Relaxed crystal structures

CeSiO4 (I41/amd), relaxed in HSEsol:
{"group": "I4_1/amd", "origin": 2, "cell": {"a": 6.914, "c": 6.158}, "sites": [["Ce", "4a", 0, 0.75, 0.125], ["Si", "4b", 0, 0.25, 0.375], ["O", "16h", 0, 0.0705, 0.2046]]}

NbSiO4 (I41/a), relaxed in r2SCAN:
{"group": "I4_1/a", "origin": 2, "cell": {"a": 4.726, "c": 10.14}, "sites": [["Nb", "4a", 0, 0.25, 0.125], ["Si", "4b", 0, 0.25, 0.625], ["O", "16f", 0.1475, 0.0127, 0.2926]]}
